Relaxed structures from a DFT study of C at the coincidence interface of Ir(111) with β-Si3N4(0001)

They can include metastable forms and reference structures, such as a clean host or a free molecule. Learned potentials proposed many of the starting structures, and made any amorphous part.

A periodic cell (CIr124N96Si72), relaxed in r2SCAN with the first 67 atoms held:
293
Lattice="13.5935 0 0 -6.7967 11.7723 0 -0.6622 -0.2067 22.9038" pbc="T T T"
Ir -0.175 1.789 1.442
Ir 5.171 1.795 1.435
Ir 10.735 1.868 1.389
Ir 0.954 4.197 1.37
Ir -2.969 6.338 1.383
Ir -3.002 11.196 1.44
Ir -0.253 11.193 1.434
Ir 9.219 4.051 1.47
Ir 7.773 6.46 1.53
Ir -0.32 6.565 1.455
Ir 2.485 6.605 1.521
Ir 5.256 11.116 1.526
Ir -1.621 4.132 1.635
Ir 3.691 4.161 1.587
Ir 6.486 4.155 1.584
Ir -4.312 8.729 1.578
Ir 1.13 8.877 1.57
Ir 3.842 8.855 1.643
Ir -5.702 11.151 1.582
Ir 2.544 11.29 1.57
Ir 2.469 1.737 1.694
Ir 7.839 1.787 1.68
Ir 5.148 6.513 1.658
Ir 6.515 8.815 1.656
Ir -1.596 8.893 1.679
Si 2.797 -0.15 20.997
N 4.523 0.003 20.964
N 11.264 1.145 21
N 2.027 1.412 20.97
N 6.979 1.462 20.963
Si 5.244 1.575 20.997
N 0.154 5.288 21.009
N 8.917 5.367 21.014
N -2.249 8.92 20.965
N 1.953 9.21 21.017
N 6.962 9.413 21.047
Si -1.275 10.36 20.984
Si -1.239 2.528 21.108
Si 9.57 3.732 21.108
N 4.636 4.958 21.062
Si -1.589 5.54 21.111
Si 5.614 6.447 21.135
Si 2.742 7.613 21.112
Si 5.185 9.518 21.121
N -2.284 3.933 21.216
N 4.514 7.858 21.194
N 8.872 -0.081 22.366
Si 10.645 0.282 22.378
Si 7.887 1.444 22.43
Si 1.595 2.211 22.436
N 4.719 2.359 22.413
N 2.426 3.825 22.381
Si 4.23 4.003 22.446
Si 1.222 5.179 22.379
Si 8.481 6.345 22.387
N 6.786 6.453 22.375
N 2.162 6.594 22.355
N -4.546 8.063 22.375
Si -2.733 8.147 22.429
Si -5.604 9.538 22.435
Si 1.342 10.043 22.408
N -0.333 10.408 22.403
N 4.593 10.528 22.363
N -4.419 10.777 22.409
N -0.151 2.511 22.5
N 9.013 2.805 22.5
N -2.12 6.487 22.5
Ir 11.985 1.027 3.633
Ir 1.078 5.69 3.631
Ir 3.872 0.967 3.729
Ir 6.505 0.968 3.741
Ir 9.284 5.685 3.651
Ir -4.325 10.39 3.737
Ir 1.113 10.442 3.738
Ir -1.618 10.464 3.738
Ir 1.075 0.987 3.797
Ir 9.286 1.034 3.805
Ir -0.254 3.341 3.791
Ir 2.43 3.338 3.827
Ir 5.147 3.339 3.754
Ir 7.918 3.366 3.781
Ir 10.636 3.358 3.822
Ir -1.604 5.692 3.788
Ir 3.775 5.708 3.782
Ir 6.534 5.679 3.785
Ir -2.963 8.03 3.803
Ir -0.246 8.043 3.772
Ir 7.909 8.036 3.772
Ir 2.439 8.072 3.772
Ir 5.172 8.059 3.822
Ir 6.552 10.421 3.8
Ir 3.842 10.452 3.763
Ir 7.915 0.222 5.933
Ir 5.179 4.912 5.944
Ir -4.355 7.262 5.944
Ir -0.26 9.626 5.949
Ir -0.271 0.196 6.007
Ir 2.446 0.204 5.965
Ir 5.174 0.214 5.986
Ir 10.64 0.201 5.983
Ir -1.613 2.542 5.991
Ir 1.089 2.548 6.016
Ir 3.826 2.553 5.963
Ir 6.563 2.564 5.964
Ir 9.273 2.585 6.006
Ir -2.986 4.936 5.982
Ir -0.234 4.906 5.981
Ir 2.455 4.921 5.977
Ir 7.898 4.936 5.99
Ir -1.603 7.253 5.958
Ir 1.127 7.268 5.978
Ir 3.806 7.271 6.009
Ir 6.535 7.265 6.013
Ir -5.689 9.624 5.971
Ir -2.985 9.621 5.952
Ir 2.461 9.632 5.968
Ir 5.187 9.625 6.017
Ir 3.843 4.131 8.144
Ir -1.622 8.816 8.117
Ir 1.099 8.833 8.142
Ir -2.986 11.177 8.14
Ir -0.177 11.249 8.134
Ir 2.488 11.199 8.146
Ir -0.259 1.743 8.243
Ir 2.48 1.733 8.192
Ir 5.203 1.784 8.167
Ir 7.926 1.793 8.183
Ir 10.659 1.797 8.234
Ir -1.588 4.146 8.173
Ir 1.105 4.114 8.223
Ir 6.552 4.127 8.183
Ir 9.284 4.153 8.228
Ir -3.048 6.532 8.182
Ir -0.242 6.472 8.15
Ir 5.161 6.456 8.181
Ir -4.347 8.829 8.223
Ir 3.797 8.825 8.187
Ir 6.521 8.836 8.227
Ir -5.708 11.221 8.201
Ir 2.423 6.465 8.345
Ir 7.909 6.512 8.253
Ir 5.185 11.163 8.322
Ir -1.465 10.408 10.165
Ir 9.297 0.99 10.33
Ir 2.53 3.251 10.327
Ir -1.697 5.873 10.255
Ir -0.28 8.024 10.296
Ir 5.078 7.975 10.335
Ir 1.167 10.378 10.348
Ir -4.348 10.497 10.328
Ir 3.975 0.88 10.364
Ir 6.733 0.971 10.44
Ir 5.232 3.273 10.393
Ir 7.996 3.357 10.429
Ir 10.773 3.418 10.405
Ir 6.537 5.679 10.39
Ir 6.585 10.399 10.448
Ir 11.875 0.892 10.483
Ir -0.074 3.02 10.547
Ir 3.811 5.533 10.464
Ir 9.221 5.799 10.503
Ir 7.86 8.101 10.459
Ir 0.935 5.614 10.559
Ir -2.944 8.229 10.558
Ir 2.301 7.968 10.66
Ir 3.788 10.327 10.669
C 1.419 2.217 11.476
N 2.159 9.65 11.965
Si 5.171 1.87 12.409
Si 9.363 3.778 12.446
N 6.974 9.371 12.353
Si 5.217 9.531 12.448
Si -1.471 10.421 12.432
Si -4.248 11.629 12.367
N 4.288 0.259 12.465
N 11.579 1.066 12.52
N 6.797 1.35 12.507
N 1.684 1.43 12.526
Si -1.211 2.56 12.544
N -2.402 3.867 12.503
N 0.139 5.408 12.518
N 9.001 5.442 12.532
Si -1.587 5.529 12.498
Si 5.778 6.306 12.47
Si 3.222 6.906 12.509
N 4.774 7.822 12.472
N -2.38 8.941 12.484
N 4.239 5.407 12.647
Si 1.526 10.231 13.636
N 9.055 0.059 13.683
N -0.27 10.347 13.736
Si 10.837 0.215 13.797
Si 7.942 1.437 13.775
N 2.184 3.96 13.846
N -4.594 7.912 13.823
Si -2.841 8.041 13.84
Si -5.61 9.347 13.787
N 4.694 2.66 13.882
N 8.936 2.892 13.877
Si 3.902 4.213 13.903
Si 1.134 5.382 13.88
Si 8.378 6.283 13.873
N -2.108 6.432 13.902
N 2.225 6.774 13.906
N 4.725 10.361 13.891
N -4.646 10.805 13.856
Si 1.433 2.389 13.974
N -0.27 2.627 14.002
N 6.624 6.332 13.952
N 1.986 9.33 15.139
N 4.503 0.036 15.198
Si -1.245 10.348 15.23
N 11.298 1.062 15.289
N 1.996 1.474 15.328
N 6.979 1.463 15.264
Si 5.22 1.679 15.261
Si 9.497 3.763 15.303
N -2.335 3.95 15.312
N 4.479 5.022 15.347
N 0.164 5.42 15.333
N 8.824 5.392 15.323
Si -1.605 5.572 15.332
Si 5.551 6.427 15.336
Si 2.723 7.712 15.268
N 4.501 7.867 15.256
N -2.29 8.911 15.279
N 6.988 9.318 15.262
Si 5.231 9.488 15.303
Si -4.068 11.624 15.274
Si -1.298 2.524 15.371
Si 1.517 10.172 16.636
N 9.029 0.018 16.672
Si 10.793 0.199 16.713
Si 7.982 1.454 16.693
N 4.737 2.524 16.72
N 9.009 2.902 16.744
Si 1.184 5.41 16.74
Si 8.314 6.25 16.744
N 2.209 6.865 16.721
N -4.564 7.874 16.728
Si -2.799 8.061 16.718
Si -5.61 9.304 16.706
N -0.249 10.33 16.665
N 4.732 10.352 16.74
N -4.575 10.755 16.705
Si 1.504 2.341 16.764
N -0.268 2.499 16.785
N 2.225 3.963 16.752
Si 3.996 4.141 16.762
N -2.075 6.439 16.768
N 6.543 6.423 16.769
N 4.509 0.015 18.11
N 7.001 1.465 18.139
Si 5.229 1.639 18.143
N -2.275 8.905 18.148
N 2.004 9.303 18.105
Si -1.239 10.351 18.119
Si -4.055 11.599 18.144
N 11.308 1.052 18.157
N 2.001 1.451 18.168
Si -1.26 2.502 18.216
Si 9.53 3.755 18.189
N -2.297 3.94 18.223
N 4.523 4.989 18.198
N 0.194 5.41 18.176
N 8.794 5.369 18.174
Si -1.575 5.564 18.202
Si 5.553 6.439 18.212
Si 2.74 7.686 18.171
N 4.504 7.868 18.199
N 6.991 9.327 18.159
Si 5.221 9.489 18.187
N 9.045 0.003 19.614
Si 10.808 0.196 19.59
Si 8.007 1.451 19.57
Si 1.516 2.326 19.597
N -0.256 2.487 19.645
N 4.742 2.5 19.584
N 9.034 2.901 19.633
Si 4.032 4.123 19.629
Si 1.197 5.386 19.6
Si 8.317 6.235 19.607
N -2.054 6.421 19.645
N 6.558 6.437 19.636
N 2.245 6.814 19.605
N -4.563 7.864 19.636
Si -2.79 8.039 19.579
Si -5.61 9.316 19.603
Si 1.518 10.146 19.567
N -0.241 10.335 19.553
N 4.723 10.349 19.62
N -4.556 10.739 19.576
N 2.249 3.949 19.651

A periodic cell (CIr124N96Si72), relaxed in r2SCAN with the first 67 atoms held:
293
Lattice="13.5935 0 0 -6.7967 11.7723 0 -0.6622 -0.2067 22.9038" pbc="T T T"
Ir -0.175 1.789 1.442
Ir 5.171 1.795 1.435
Ir 10.735 1.868 1.389
Ir 0.954 4.197 1.37
Ir -2.969 6.338 1.383
Ir -3.002 11.196 1.44
Ir -0.253 11.193 1.434
Ir 9.219 4.051 1.47
Ir 7.773 6.46 1.53
Ir -0.32 6.565 1.455
Ir 2.485 6.605 1.521
Ir 5.256 11.116 1.526
Ir -1.621 4.132 1.635
Ir 3.691 4.161 1.587
Ir 6.486 4.155 1.584
Ir -4.312 8.729 1.578
Ir 1.13 8.877 1.57
Ir 3.842 8.855 1.643
Ir -5.702 11.151 1.582
Ir 2.544 11.29 1.57
Ir 2.469 1.737 1.694
Ir 7.839 1.787 1.68
Ir 5.148 6.513 1.658
Ir 6.515 8.815 1.656
Ir -1.596 8.893 1.679
Si 2.797 -0.15 20.997
N 4.523 0.003 20.964
N 11.264 1.145 21
N 2.027 1.412 20.97
N 6.979 1.462 20.963
Si 5.244 1.575 20.997
N 0.154 5.288 21.009
N 8.917 5.367 21.014
N -2.249 8.92 20.965
N 1.953 9.21 21.017
N 6.962 9.413 21.047
Si -1.275 10.36 20.984
Si -1.239 2.528 21.108
Si 9.57 3.732 21.108
N 4.636 4.958 21.062
Si -1.589 5.54 21.111
Si 5.614 6.447 21.135
Si 2.742 7.613 21.112
Si 5.185 9.518 21.121
N -2.284 3.933 21.216
N 4.514 7.858 21.194
N 8.872 -0.081 22.366
Si 10.645 0.282 22.378
Si 7.887 1.444 22.43
Si 1.595 2.211 22.436
N 4.719 2.359 22.413
N 2.426 3.825 22.381
Si 4.23 4.003 22.446
Si 1.222 5.179 22.379
Si 8.481 6.345 22.387
N 6.786 6.453 22.375
N 2.162 6.594 22.355
N -4.546 8.063 22.375
Si -2.733 8.147 22.429
Si -5.604 9.538 22.435
Si 1.342 10.043 22.408
N -0.333 10.408 22.403
N 4.593 10.528 22.363
N -4.419 10.777 22.409
N -0.151 2.511 22.5
N 9.013 2.805 22.5
N -2.12 6.487 22.5
Ir 11.978 1.026 3.634
Ir 1.066 5.691 3.636
Ir 9.271 5.689 3.645
Ir 3.859 0.971 3.736
Ir 6.494 0.971 3.742
Ir 5.141 3.346 3.745
Ir -4.338 10.393 3.742
Ir 1.102 10.445 3.733
Ir -1.629 10.464 3.737
Ir 1.065 0.99 3.795
Ir 9.275 1.034 3.805
Ir -0.274 3.345 3.794
Ir 2.424 3.34 3.833
Ir 7.896 3.37 3.784
Ir 10.606 3.36 3.819
Ir -1.621 5.698 3.786
Ir 3.77 5.712 3.781
Ir 6.523 5.686 3.789
Ir -2.976 8.032 3.807
Ir 7.9 8.028 3.771
Ir -0.257 8.054 3.781
Ir 2.432 8.077 3.772
Ir 5.165 8.064 3.825
Ir 6.544 10.42 3.805
Ir 3.835 10.457 3.766
Ir 7.895 0.225 5.936
Ir -0.272 9.635 5.949
Ir -0.292 0.206 6.013
Ir 2.425 0.213 5.967
Ir 5.157 0.22 5.983
Ir 10.616 0.207 5.997
Ir -1.631 2.541 5.97
Ir 1.067 2.556 6.008
Ir 3.799 2.558 5.975
Ir 6.53 2.568 5.966
Ir 9.252 2.591 6.011
Ir -2.997 4.941 5.977
Ir -0.253 4.917 5.976
Ir 2.438 4.936 5.963
Ir 5.142 4.903 5.973
Ir 7.878 4.936 5.994
Ir -4.37 7.264 5.954
Ir -1.619 7.26 5.961
Ir 1.115 7.269 5.977
Ir 3.791 7.279 6.01
Ir 6.517 7.266 6.018
Ir -5.706 9.626 5.981
Ir -3.002 9.625 5.952
Ir 2.444 9.629 5.958
Ir 5.169 9.634 6.026
Ir -0.261 6.488 8.146
Ir -1.64 8.814 8.116
Ir 1.077 8.836 8.142
Ir -2.992 11.189 8.124
Ir -0.212 11.233 8.126
Ir 2.458 1.756 8.229
Ir 5.192 1.779 8.165
Ir 7.874 1.77 8.163
Ir 10.615 1.796 8.235
Ir -1.623 4.139 8.153
Ir 1.084 4.143 8.197
Ir 3.78 4.136 8.181
Ir 6.525 4.116 8.191
Ir 9.259 4.152 8.223
Ir -3.058 6.529 8.202
Ir 5.142 6.467 8.183
Ir -4.361 8.828 8.229
Ir 3.778 8.835 8.193
Ir 6.505 8.848 8.229
Ir -5.729 11.219 8.222
Ir 2.434 11.198 8.159
Ir -0.295 1.754 8.254
Ir 7.895 6.52 8.257
Ir 5.145 11.174 8.332
Ir 2.41 6.485 8.35
Ir -1.517 10.425 10.137
Ir 3.929 0.925 10.338
Ir 2.434 3.333 10.329
Ir -1.677 5.809 10.251
Ir -0.303 8.032 10.295
Ir 5.063 7.999 10.331
Ir 1.125 10.35 10.339
Ir -4.324 10.46 10.344
Ir 9.146 0.967 10.368
Ir -0.258 3.268 10.402
Ir 5.191 3.283 10.383
Ir 7.861 3.361 10.443
Ir 10.655 3.426 10.443
Ir 6.529 5.694 10.379
Ir 11.847 0.937 10.498
Ir 1.148 1.039 10.505
Ir 3.804 5.546 10.491
Ir 9.207 5.816 10.509
Ir 7.827 8.117 10.498
Ir 6.564 10.427 10.5
Ir 0.965 5.62 10.563
Ir -2.947 8.194 10.56
Ir 2.301 7.995 10.68
Ir 3.753 10.364 10.671
C 7.746 1.695 11.44
N 2.166 9.67 11.976
Si 5.236 1.867 12.333
N 4.465 0.209 12.444
N 7.041 9.304 12.35
Si 5.269 9.526 12.431
Si -1.34 10.362 12.397
Si -4.102 11.571 12.433
N 11.615 1.09 12.524
N 1.788 1.257 12.488
N 6.99 1.416 12.505
Si -1.14 2.575 12.497
Si 9.434 3.786 12.484
N -2.355 3.874 12.526
N 0.192 5.421 12.526
N 9.014 5.424 12.539
Si -1.527 5.527 12.5
Si 5.819 6.32 12.47
Si 3.254 6.903 12.51
N 4.801 7.826 12.468
N -2.272 8.893 12.47
N 4.291 5.407 12.646
N 9.13 0.035 13.749
Si 1.589 10.214 13.657
N -0.197 10.347 13.745
Si 10.913 0.209 13.797
Si 1.51 2.298 13.818
N 4.798 2.63 13.843
N 2.253 3.908 13.772
N -4.53 7.879 13.824
Si -2.777 8.024 13.837
Si -5.542 9.305 13.798
Si 8.064 1.408 13.906
N -0.194 2.612 13.95
N 9.001 2.882 13.905
Si 3.966 4.18 13.873
Si 1.198 5.333 13.875
Si 8.421 6.264 13.884
N -2.058 6.416 13.905
N 2.274 6.744 13.915
N 4.795 10.354 13.878
N -4.51 10.702 13.886
N 6.668 6.334 13.953
N 4.553 0.024 15.204
N 2.036 9.31 15.153
Si -1.199 10.338 15.229
N 11.362 1.052 15.284
N 7.024 1.436 15.295
N 2.041 1.45 15.278
Si 5.258 1.662 15.256
Si -1.222 2.511 15.332
Si 9.561 3.757 15.328
N -2.273 3.934 15.308
N 4.527 4.995 15.327
N 0.217 5.389 15.325
N 8.866 5.375 15.336
Si -1.548 5.557 15.329
Si 5.59 6.41 15.332
Si 2.766 7.689 15.274
N 4.544 7.851 15.254
N -2.232 8.895 15.276
N 7.037 9.302 15.26
Si 5.279 9.472 15.296
Si -4.02 11.605 15.282
Si 1.556 10.16 16.645
N 9.072 0.01 16.687
Si 10.84 0.192 16.707
Si 8.023 1.44 16.731
Si 1.545 2.322 16.715
N 4.774 2.513 16.708
N 2.266 3.948 16.727
Si 4.03 4.13 16.748
Si 1.223 5.391 16.738
Si 8.347 6.241 16.75
N 2.245 6.849 16.727
N -4.526 7.863 16.729
Si -2.759 8.049 16.712
Si -5.572 9.296 16.711
N -0.211 10.324 16.67
N 4.77 10.341 16.729
N -4.541 10.745 16.714
N -0.224 2.488 16.765
N 9.049 2.89 16.758
N -2.033 6.428 16.76
N 6.575 6.41 16.77
N 4.532 0.009 18.112
Si 5.247 1.632 18.142
N -2.249 8.897 18.145
N 2.028 9.295 18.115
Si -1.216 10.346 18.117
Si -4.035 11.597 18.147
N 11.34 1.046 18.153
N 2.025 1.449 18.15
N 7.021 1.46 18.151
Si -1.226 2.496 18.198
Si 9.559 3.751 18.201
N -2.27 3.933 18.22
N 4.545 4.981 18.189
N 0.221 5.398 18.17
N 8.818 5.363 18.183
Si -1.548 5.557 18.199
Si 5.574 6.431 18.208
Si 2.763 7.677 18.176
N 4.527 7.861 18.198
N 7.014 9.318 18.156
Si 5.244 9.482 18.183
N 9.059 0.002 19.616
Si 10.824 0.195 19.586
Si 8.02 1.447 19.582
Si 1.528 2.321 19.584
N -0.244 2.484 19.642
N 4.752 2.497 19.578
N 9.047 2.897 19.638
N 2.261 3.946 19.644
Si 4.043 4.121 19.623
Si 1.208 5.38 19.602
Si 8.327 6.234 19.608
N -2.04 6.418 19.638
N 6.568 6.433 19.638
N 2.257 6.808 19.608
N -4.552 7.862 19.636
Si -2.778 8.036 19.576
Si -5.6 9.314 19.606
Si 1.529 10.144 19.569
N -0.229 10.334 19.557
N 4.736 10.346 19.613
N -4.547 10.739 19.577

A periodic cell (CIr124N96Si72), relaxed in r2SCAN with the first 67 atoms held:
293
Lattice="13.5935 0 0 -6.7967 11.7723 0 -0.6622 -0.2067 22.9038" pbc="T T T"
Ir -0.175 1.789 1.442
Ir 5.171 1.795 1.435
Ir 10.735 1.868 1.389
Ir 0.954 4.197 1.37
Ir -2.969 6.338 1.383
Ir -3.002 11.196 1.44
Ir -0.253 11.193 1.434
Ir 9.219 4.051 1.47
Ir 7.773 6.46 1.53
Ir -0.32 6.565 1.455
Ir 2.485 6.605 1.521
Ir 5.256 11.116 1.526
Ir -1.621 4.132 1.635
Ir 3.691 4.161 1.587
Ir 6.486 4.155 1.584
Ir -4.312 8.729 1.578
Ir 1.13 8.877 1.57
Ir 3.842 8.855 1.643
Ir -5.702 11.151 1.582
Ir 2.544 11.29 1.57
Ir 2.469 1.737 1.694
Ir 7.839 1.787 1.68
Ir 5.148 6.513 1.658
Ir 6.515 8.815 1.656
Ir -1.596 8.893 1.679
Si 2.797 -0.15 20.997
N 4.523 0.003 20.964
N 11.264 1.145 21
N 2.027 1.412 20.97
N 6.979 1.462 20.963
Si 5.244 1.575 20.997
N 0.154 5.288 21.009
N 8.917 5.367 21.014
N -2.249 8.92 20.965
N 1.953 9.21 21.017
N 6.962 9.413 21.047
Si -1.275 10.36 20.984
Si -1.239 2.528 21.108
Si 9.57 3.732 21.108
N 4.636 4.958 21.062
Si -1.589 5.54 21.111
Si 5.614 6.447 21.135
Si 2.742 7.613 21.112
Si 5.185 9.518 21.121
N -2.284 3.933 21.216
N 4.514 7.858 21.194
N 8.872 -0.081 22.366
Si 10.645 0.282 22.378
Si 7.887 1.444 22.43
Si 1.595 2.211 22.436
N 4.719 2.359 22.413
N 2.426 3.825 22.381
Si 4.23 4.003 22.446
Si 1.222 5.179 22.379
Si 8.481 6.345 22.387
N 6.786 6.453 22.375
N 2.162 6.594 22.355
N -4.546 8.063 22.375
Si -2.733 8.147 22.429
Si -5.604 9.538 22.435
Si 1.342 10.043 22.408
N -0.333 10.408 22.403
N 4.593 10.528 22.363
N -4.419 10.777 22.409
N -0.151 2.511 22.5
N 9.013 2.805 22.5
N -2.12 6.487 22.5
Ir 11.983 1.028 3.638
Ir 1.075 5.693 3.633
Ir 9.279 5.685 3.646
Ir 3.866 0.97 3.739
Ir 6.501 0.972 3.744
Ir 5.153 3.344 3.744
Ir -4.327 10.39 3.742
Ir 1.11 10.442 3.739
Ir -1.619 10.466 3.738
Ir 1.078 0.996 3.807
Ir 9.284 1.034 3.803
Ir -0.258 3.344 3.787
Ir 2.431 3.341 3.824
Ir 7.909 3.366 3.787
Ir 10.625 3.365 3.813
Ir -1.611 5.697 3.787
Ir 3.777 5.709 3.778
Ir 6.534 5.683 3.782
Ir -2.961 8.03 3.815
Ir -0.249 8.046 3.769
Ir 7.913 8.025 3.771
Ir 2.434 8.074 3.771
Ir 5.166 8.06 3.832
Ir 6.557 10.423 3.807
Ir 3.844 10.454 3.758
Ir 7.91 0.219 5.93
Ir -0.274 0.196 6.001
Ir 2.444 0.208 5.973
Ir 5.174 0.215 5.99
Ir 10.639 0.202 5.977
Ir -1.611 2.553 5.99
Ir 1.086 2.552 6.007
Ir 3.82 2.555 5.971
Ir 6.551 2.565 5.973
Ir 9.271 2.582 6.002
Ir -2.975 4.935 5.992
Ir -0.235 4.919 5.969
Ir 2.457 4.929 5.966
Ir 5.159 4.904 5.96
Ir 7.893 4.938 5.987
Ir -4.353 7.263 5.954
Ir -1.609 7.256 5.965
Ir 1.129 7.272 5.977
Ir 3.803 7.273 6.012
Ir 6.536 7.265 6.006
Ir -5.685 9.622 5.981
Ir -2.982 9.624 5.954
Ir -0.254 9.626 5.952
Ir 2.467 9.638 5.966
Ir 5.19 9.629 6.019
Ir -1.614 8.818 8.119
Ir 1.107 8.826 8.147
Ir -2.973 11.174 8.132
Ir -0.183 11.248 8.142
Ir 2.486 11.203 8.147
Ir 2.482 1.749 8.22
Ir 5.2 1.783 8.175
Ir 7.92 1.791 8.182
Ir 10.661 1.785 8.213
Ir 1.113 4.146 8.192
Ir 3.803 4.146 8.178
Ir 6.548 4.124 8.182
Ir -1.581 4.157 8.166
Ir 9.272 4.158 8.201
Ir -2.994 6.529 8.215
Ir -0.224 6.474 8.175
Ir 5.177 6.461 8.179
Ir 7.92 6.519 8.237
Ir -4.325 8.82 8.231
Ir 3.809 8.839 8.187
Ir 6.526 8.841 8.221
Ir -5.703 11.22 8.224
Ir -0.256 1.758 8.256
Ir 2.441 6.485 8.313
Ir 5.185 11.173 8.319
Ir -1.475 10.405 10.182
Ir 9.299 1.002 10.325
Ir 2.501 3.317 10.298
Ir 5.094 7.991 10.326
Ir -0.263 8.051 10.273
Ir -4.343 10.45 10.348
Ir 3.932 0.898 10.387
Ir 6.72 0.977 10.443
Ir 5.217 3.279 10.414
Ir 7.958 3.355 10.434
Ir 10.677 3.39 10.35
Ir 3.814 5.547 10.442
Ir 6.549 5.681 10.399
Ir -1.628 5.816 10.386
Ir 9.198 5.79 10.441
Ir 1.165 10.387 10.36
Ir 11.916 0.933 10.491
Ir 1.171 1.084 10.48
Ir -0.211 3.356 10.477
Ir 7.856 8.103 10.456
Ir 6.588 10.412 10.494
Ir 2.332 8 10.587
Ir -2.907 8.207 10.616
Ir 3.801 10.358 10.662
C -0.169 5.043 11.543
N 2.152 9.646 11.965
Si 5.163 1.832 12.414
Si 9.153 3.641 12.433
N 6.976 9.346 12.376
Si 5.22 9.525 12.448
Si -1.446 10.418 12.45
Si -4.229 11.564 12.445
N 4.298 0.214 12.486
N 11.576 1.082 12.511
N 1.668 1.25 12.492
N 6.776 1.283 12.521
Si -1.251 2.612 12.491
N 10.973 3.752 12.474
N 0.303 5.546 12.548
Si -2.637 5.553 12.476
Si 5.774 6.308 12.458
Si 3.213 6.9 12.467
N 4.769 7.818 12.464
N -2.362 8.946 12.517
N 4.25 5.395 12.629
N 9.152 5.429 12.604
Si 1.536 10.212 13.64
N 9.057 0.042 13.695
Si 10.843 0.213 13.782
Si 7.897 1.374 13.806
Si 1.426 2.308 13.808
N 2.202 3.91 13.779
N -4.6 7.893 13.834
Si -5.62 9.317 13.811
N -0.256 10.335 13.759
N 4.711 2.639 13.884
N -0.278 2.677 13.932
N 8.81 2.874 13.926
Si 3.919 4.188 13.878
Si 1.215 5.354 13.937
N 6.634 6.305 13.939
Si 8.373 6.283 13.921
N -2.205 6.43 13.909
N 2.266 6.755 13.913
Si -2.85 8.081 13.879
N 4.73 10.357 13.89
N -4.593 10.704 13.906
N 1.999 9.315 15.145
N 4.492 0.023 15.212
Si -1.238 10.351 15.246
N 11.303 1.061 15.272
N 6.954 1.403 15.296
N 1.966 1.456 15.267
Si 5.206 1.659 15.273
Si -1.288 2.525 15.322
Si 9.473 3.739 15.313
N -2.353 3.939 15.27
N 4.483 5.005 15.331
N 0.169 5.417 15.321
N 8.811 5.375 15.346
Si -1.609 5.558 15.294
Si 5.554 6.409 15.333
Si 2.743 7.704 15.271
N 4.517 7.856 15.257
N -2.277 8.909 15.305
N 6.985 9.298 15.278
Si 5.233 9.481 15.306
Si -4.081 11.612 15.283
Si 1.525 10.161 16.64
N 9.036 0.009 16.674
Si 10.799 0.198 16.703
Si 7.975 1.432 16.706
Si 1.498 2.33 16.708
N 4.729 2.516 16.724
N 2.223 3.959 16.721
Si 1.183 5.405 16.743
N 2.214 6.857 16.722
N -4.559 7.863 16.735
Si -2.791 8.044 16.73
Si -5.607 9.298 16.718
N -0.242 10.322 16.677
N 4.735 10.349 16.738
N -4.582 10.75 16.719
N -0.273 2.504 16.75
N 9.002 2.886 16.756
Si 3.992 4.133 16.753
Si 8.312 6.243 16.762
N -2.063 6.424 16.751
N 6.543 6.41 16.768
N 4.507 0.009 18.115
N 11.314 1.049 18.149
N 1.994 1.454 18.14
N 6.998 1.457 18.149
Si 5.225 1.633 18.148
N 2.008 9.297 18.109
Si -1.238 10.346 18.125
Si -4.06 11.601 18.145
Si -1.255 2.498 18.195
Si 9.531 3.747 18.194
N -2.297 3.934 18.209
N 4.519 4.984 18.191
N 0.195 5.404 18.175
N 8.795 5.362 18.184
Si -1.574 5.557 18.193
Si 5.55 6.434 18.211
Si 2.741 7.681 18.173
N 4.505 7.864 18.198
N -2.27 8.894 18.153
N 6.991 9.318 18.165
Si 5.221 9.486 18.188
N 9.048 0.002 19.613
Si 10.812 0.197 19.587
Si 8.008 1.447 19.574
Si 1.515 2.321 19.583
N -0.258 2.485 19.634
N 4.74 2.498 19.584
N 9.037 2.897 19.637
N 2.249 3.946 19.642
Si 4.031 4.121 19.627
Si 1.198 5.381 19.6
Si 8.316 6.233 19.612
N -2.053 6.415 19.639
N 6.556 6.433 19.634
N 2.245 6.81 19.607
N -4.563 7.862 19.638
Si -2.789 8.033 19.583
Si -5.609 9.315 19.607
Si 1.52 10.144 19.568
N -0.239 10.333 19.556
N 4.724 10.348 19.619
N -4.559 10.741 19.578
